Relaxed surfaces of LiNbO3 (R3c)

Miller indices refer to the conventional cell with roughly a = 5.2 Å, c = 13.9 Å. A slab's termination, or an adsorbate's site, needn't be the most stable one. Unless it was free, the lattice is the bulk crystal's, which may come from another functional.

A (22-43) slab (18 Li, 18 Nb and 54 O atoms), relaxed in r2SCAN with the first 34 atoms held:
90
Lattice="8.8983 0 0 1.4831 9.6063 0 0 0 27.2423" pbc="T T F"
O 4.403 4.789 11.445
Li 2.966 3.087 11.65
Nb 5.932 3.771 11.84
O 7.37 2.21 12.084
O 4.648 2.139 12.34
Li 8.898 5.317 12.269
O 1.33 2.118 12.417
O 4.648 9.32 12.427
O 10.228 9.341 12.35
Nb 2.966 6.001 12.459
O 7.37 9.249 12.683
Li 5.932 7.547 12.888
Nb 8.898 8.231 13.078
O 1.437 6.67 13.322
Li 1.483 0.171 13.507
O 2.813 4.194 13.588
O 7.615 6.599 13.578
Nb 4.449 0.854 13.697
O 6.131 4.173 13.664
O 4.296 6.577 13.654
O 8.853 4.102 13.921
Li 7.415 2.4 14.126
Nb 1.483 3.084 14.315
O 2.92 1.523 14.559
Li 4.449 4.63 14.744
O 9.098 1.452 14.816
O 5.779 8.654 14.826
O 5.779 1.431 14.892
Nb 7.415 5.314 14.934
O 9.098 8.633 14.902
O 2.92 8.562 15.158
Li 1.483 6.86 15.363
Nb 4.449 7.544 15.553
O 5.886 5.983 15.797
O 4.827 1.861 7.228
O 7.843 7.874 8.496
Li 1.321 1.525 8.725
O 2.736 5.563 8.707
Nb 4.474 2.054 8.895
O 8.682 5.27 8.911
O 2.751 2.873 9.103
Li 7.564 3.711 9.401
Nb 1.493 4.507 9.398
O 9.178 2.753 9.708
O 5.833 2.983 9.783
Nb 7.624 6.764 9.78
O 1.615 0.128 9.935
O 4.39 0.372 9.87
Li 4.226 5.96 9.854
O 7.811 0.411 10.073
O 5.722 7.258 10.254
Li 1.398 8.407 10.352
Nb 4.52 8.825 10.661
Li 6.135 0.642 10.976
O 3.206 7.27 11.049
O 7.205 4.892 11.078
O 8.785 7.33 11.125
Nb 8.802 1.503 11.156
O 1.675 4.857 11.202
Li 7.42 9.297 15.822
Nb 8.895 0.143 16.134
O 1.734 3.43 16.121
O 7.321 3.532 16.072
O 3.172 5.888 16.096
O 8.667 5.933 16.135
Li 3.101 1.846 16.471
O 4.439 3.436 16.664
Li 9.03 4.116 16.943
O 7.4 0.801 16.993
Nb 6.077 2.444 17.007
O 1.379 7.987 17.181
O 1.413 0.805 17.318
O 4.784 0.728 17.361
O 4.774 7.894 17.35
Nb 3.041 4.639 17.56
Li 5.774 6.224 17.764
O 1.216 5.163 18.19
Nb 9.282 6.913 18.312
O 7.33 7.429 18.398
O 6.499 2.833 18.663
O 2.728 2.872 18.729
O 4.055 5.605 18.665
Nb 6.255 9.087 18.746
Li 3.402 7.503 18.927
Nb 1.875 1.285 19.088
O 4.491 9.373 19.601
Li 7.325 1.509 19.831
O 1.193 7.433 19.759
O 5.868 0.22 19.883
O 0.358 1.485 19.958

A (11-20) slab (10 Li, 10 Nb and 30 O atoms), relaxed in r2SCAN+rVV10:
50
Lattice="5.4776 0 0 0.6988 7.4627 0 0 0 28.3178" pbc="T T F"
O 1.547 5.302 7.491
O 1.318 1.155 8.115
O 4.972 3.429 8.363
Nb 5.866 5.196 8.761
O 5.289 7.114 8.944
Nb 5.345 1.588 8.993
Li 2.662 0.16 9.065
Li 3.15 3.665 9.173
O 3.317 1.876 9.933
O 1.59 4.659 10.089
O 4.303 4.824 10.539
O 0.572 1.894 10.684
O 2.707 7.131 10.915
Li 5.789 3.804 11.541
Nb 2.528 1.624 11.604
Nb 2.899 5.371 11.58
Li 0.073 0.049 11.75
O 2.451 3.391 12.241
O 0.954 5.697 12.515
O 3.978 0.953 12.581
O 1.225 0.985 13.162
O 3.704 5.679 13.262
O 5.169 3.399 13.478
Li 3.052 3.751 14.148
Nb 5.596 5.391 14.147
Li 2.702 0.02 14.17
Nb 5.247 1.66 14.17
O 5.519 7.13 14.84
O 3.355 1.948 15.056
O 1.575 4.716 15.156
O 4.328 4.684 15.737
O 0.605 1.966 15.802
O 2.8 7.122 16.077
Li 0.422 3.78 16.568
Nb 2.549 1.639 16.737
Nb 2.877 5.355 16.713
Li 5.439 0.072 16.777
O 2.358 3.4 17.402
O 0.921 5.625 17.634
O 3.953 1.093 17.779
O 1.24 0.928 18.229
O 3.667 5.607 18.385
Li 3.499 7.396 19.144
Li 3.012 3.891 19.253
Nb 5.695 5.32 19.324
O 4.939 3.383 19.373
Nb 5.516 1.465 19.557
O 5.321 7.16 19.955
O 1.668 4.886 20.203
O 1.197 1.571 20.827

A (11-20) slab (14 Li, 14 Nb and 42 O atoms), relaxed in r2SCAN+rVV10 with the first 24 atoms held:
70
Lattice="5.4776 0 0 0.6988 7.4627 0 0 0 33.4341" pbc="T T F"
Li 2.741 0.001 14.159
Nb 5.276 1.625 14.159
Li 3.091 3.733 14.159
Nb 5.626 5.356 14.159
O 5.539 7.113 14.821
O 3.376 1.937 15.064
O 1.605 4.702 15.15
O 4.344 4.702 15.726
O 0.637 1.937 15.812
O 2.8 7.113 16.055
Li 0.002 0.001 16.717
Nb 2.537 1.625 16.717
Li 0.352 3.733 16.717
Nb 2.887 5.356 16.717
O 2.451 3.382 17.379
O 0.987 5.668 17.623
O 3.995 0.971 17.708
O 1.256 0.971 18.285
O 3.726 5.668 18.37
O 5.19 3.382 18.613
Li 2.741 0.001 19.275
Nb 5.276 1.625 19.275
Li 3.091 3.733 19.275
Nb 5.626 5.356 19.275
O 1.573 5.287 7.483
O 1.356 1.14 8.114
O 5.001 3.408 8.355
Nb 5.892 5.177 8.753
O 5.32 7.1 8.941
Nb 5.379 1.57 8.988
Li 2.695 0.137 9.062
Li 3.179 3.654 9.17
O 3.349 1.861 9.929
O 1.608 4.639 10.084
O 4.317 4.808 10.527
O 0.601 1.879 10.683
O 2.729 7.117 10.914
Li 5.807 3.797 11.537
Nb 2.554 1.61 11.593
Nb 2.919 5.355 11.582
Li 0.092 0.016 11.744
O 2.479 3.37 12.239
O 0.974 5.666 12.512
O 4.007 0.94 12.581
O 1.256 0.965 13.163
O 3.729 5.663 13.251
O 5.191 3.372 13.485
O 5.54 7.103 19.949
O 3.38 1.931 20.183
O 1.605 4.697 20.272
O 0.624 1.935 20.922
O 4.356 4.672 20.853
O 2.828 7.101 21.195
Li 0.442 3.747 21.69
Nb 2.904 5.341 21.841
Li 5.457 0.066 21.897
Nb 2.569 1.624 21.852
O 2.38 3.386 22.52
O 0.951 5.61 22.751
O 3.968 1.077 22.908
O 1.259 0.908 23.351
O 3.699 5.592 23.505
Li 3.528 7.385 24.264
Li 3.044 3.869 24.372
Nb 5.729 5.301 24.446
O 4.971 3.368 24.493
Nb 5.543 1.446 24.681
O 5.35 7.139 25.079
O 1.705 4.871 25.321
O 1.223 1.556 25.951
